Relaxed crystal structures

Cr2Ir2C (R-3m), relaxed in r2SCAN:
{"group": "R-3m", "cell": {"a": 2.738, "c": 26.338}, "sites": [["C", "3a", 0, 0, 0], ["Cr", "6c", 0, 0, 0.3772], ["Ir", "6c", 0, 0, 0.1219]]}

Os2Ir7C (P-6m2), relaxed in r2SCAN:
{"group": "P-6m2", "cell": {"a": 2.736, "c": 20.587}, "sites": [["C", "1a", 0, 0, 0], ["Os", "2h", "1/3", "2/3", 0.0686], ["Ir", "2g", 0, 0, 0.1771], ["Ir", "2i", "2/3", "1/3", 0.2852], ["Ir", "2h", "1/3", "2/3", 0.3922], ["Ir", "1b", 0, 0, 0.5]]}

Co2Ir7C (P-3m1), relaxed in r2SCAN:
{"group": "P-3m1", "cell": {"a": 2.728, "c": 19.523}, "sites": [["C", "1a", 0, 0, 0], ["Co", "2d", "1/3", "2/3", 0.0519], ["Ir", "2c", 0, 0, 0.1603], ["Ir", "2d", "2/3", "1/3", 0.2732], ["Ir", "2d", "1/3", "2/3", 0.3866], ["Ir", "1b", 0, 0, 0.5]]}

Ru2Ir7C (P-3m1), relaxed in r2SCAN:
{"group": "P-3m1", "cell": {"a": 2.739, "c": 20.408}, "sites": [["C", "1a", 0, 0, 0], ["Ru", "2d", "1/3", "2/3", 0.0659], ["Ir", "2c", 0, 0, 0.1754], ["Ir", "2d", "2/3", "1/3", 0.2832], ["Ir", "2d", "1/3", "2/3", 0.3917], ["Ir", "1b", 0, 0, 0.5]]}

Mo2Ir2C (R-3m), relaxed in r2SCAN:
{"group": "R-3m", "cell": {"a": 2.838, "c": 27.858}, "sites": [["C", "3a", 0, 0, 0], ["Mo", "6c", 0, 0, 0.3811], ["Ir", "6c", 0, 0, 0.1246]]}

Tc2Ir7C (P-6m2), relaxed in r2SCAN:
{"group": "P-6m2", "cell": {"a": 2.744, "c": 20.446}, "sites": [["C", "1a", 0, 0, 0], ["Tc", "2h", "1/3", "2/3", 0.0678], ["Ir", "2g", 0, 0, 0.1733], ["Ir", "2i", "2/3", "1/3", 0.2848], ["Ir", "2h", "1/3", "2/3", 0.3915], ["Ir", "1b", 0, 0, 0.5]]}

Os5Ir4C (P-6m2), relaxed in r2SCAN:
{"group": "P-6m2", "cell": {"a": 2.745, "c": 20.378}, "sites": [["C", "1a", 0, 0, 0], ["Os", "2h", "1/3", "2/3", 0.0691], ["Os", "2g", 0, 0, 0.1757], ["Ir", "2h", "1/3", "2/3", 0.2826], ["Ir", "2i", "2/3", "1/3", 0.3942], ["Os", "1b", 0, 0, 0.5]]}

Co2Os3Ir4C (P-3m1), relaxed in PBEsol:
{"group": "P-3m1", "cell": {"a": 2.708, "c": 19.523}, "sites": [["C", "1a", 0, 0, 0], ["Co", "2d", "1/3", "2/3", 0.053], ["Os", "2c", 0, 0, 0.1613], ["Ir", "2d", "2/3", "1/3", 0.2717], ["Ir", "2d", "1/3", "2/3", 0.3885], ["Os", "1b", 0, 0, 0.5]]}

Rh2Ir7C (P-3m1), relaxed in r2SCAN:
{"group": "P-3m1", "cell": {"a": 2.743, "c": 20.49}, "sites": [["C", "1a", 0, 0, 0], ["Rh", "2d", "1/3", "2/3", 0.065], ["Ir", "2c", 0, 0, 0.1784], ["Ir", "2d", "2/3", "1/3", 0.2843], ["Ir", "2d", "1/3", "2/3", 0.3922], ["Ir", "1b", 0, 0, 0.5]]}

Ru2Ir7C (P-6m2), relaxed in r2SCAN:
{"group": "P-6m2", "cell": {"a": 2.73, "c": 20.517}, "sites": [["C", "1a", 0, 0, 0], ["Ru", "2h", "1/3", "2/3", 0.0669], ["Ir", "2g", 0, 0, 0.1759], ["Ir", "2i", "2/3", "1/3", 0.2841], ["Ir", "2h", "1/3", "2/3", 0.3916], ["Ir", "1b", 0, 0, 0.5]]}

Rh2Ir7C (P-6m2), relaxed in r2SCAN:
{"group": "P-6m2", "cell": {"a": 2.737, "c": 20.562}, "sites": [["C", "1a", 0, 0, 0], ["Rh", "2h", "1/3", "2/3", 0.0661], ["Ir", "2g", 0, 0, 0.1789], ["Ir", "2i", "2/3", "1/3", 0.2848], ["Ir", "2h", "1/3", "2/3", 0.3921], ["Ir", "1b", 0, 0, 0.5]]}

Rh2Ir7C (R3m), relaxed in r2SCAN:
{"group": "R3m", "cell": {"a": 2.735, "c": 61.721}, "sites": [["C", "3a", 0, 0, 0], ["Rh", "3a", 0, 0, 0.6885], ["Rh", "3a", 0, 0, 0.6444], ["Ir", "3a", 0, 0, 0.0595], ["Ir", "3a", 0, 0, 0.428], ["Ir", "3a", 0, 0, 0.7973], ["Ir", "3a", 0, 0, 0.1664], ["Ir", "3a", 0, 0, 0.5356], ["Ir", "3a", 0, 0, 0.9049], ["Ir", "3a", 0, 0, 0.2734]]}

Ru2Ir7C (R3m), relaxed in r2SCAN:
{"group": "R3m", "cell": {"a": 2.729, "c": 61.603}, "sites": [["C", "3a", 0, 0, 0], ["Ru", "3a", 0, 0, 0.6886], ["Ru", "3a", 0, 0, 0.6439], ["Ir", "3a", 0, 0, 0.0583], ["Ir", "3a", 0, 0, 0.4275], ["Ir", "3a", 0, 0, 0.7969], ["Ir", "3a", 0, 0, 0.1661], ["Ir", "3a", 0, 0, 0.5354], ["Ir", "3a", 0, 0, 0.9048], ["Ir", "3a", 0, 0, 0.2739]]}

Ru2Ir7C (P3m1), relaxed in r2SCAN:
{"group": "P3m1", "cell": {"a": 2.73, "c": 20.511}, "sites": [["C", "1a", 0, 0, 0], ["Ru", "1b", "1/3", "2/3", 0.0664], ["Ir", "1a", 0, 0, 0.1761], ["Ir", "1b", "1/3", "2/3", 0.2843], ["Ir", "1c", "2/3", "1/3", 0.3919], ["Ir", "1a", 0, 0, 0.5], ["Ir", "1b", "1/3", "2/3", 0.6079], ["Ir", "1c", "2/3", "1/3", 0.716], ["Ir", "1a", 0, 0, 0.8239], ["Ru", "1b", "1/3", "2/3", 0.9328]]}
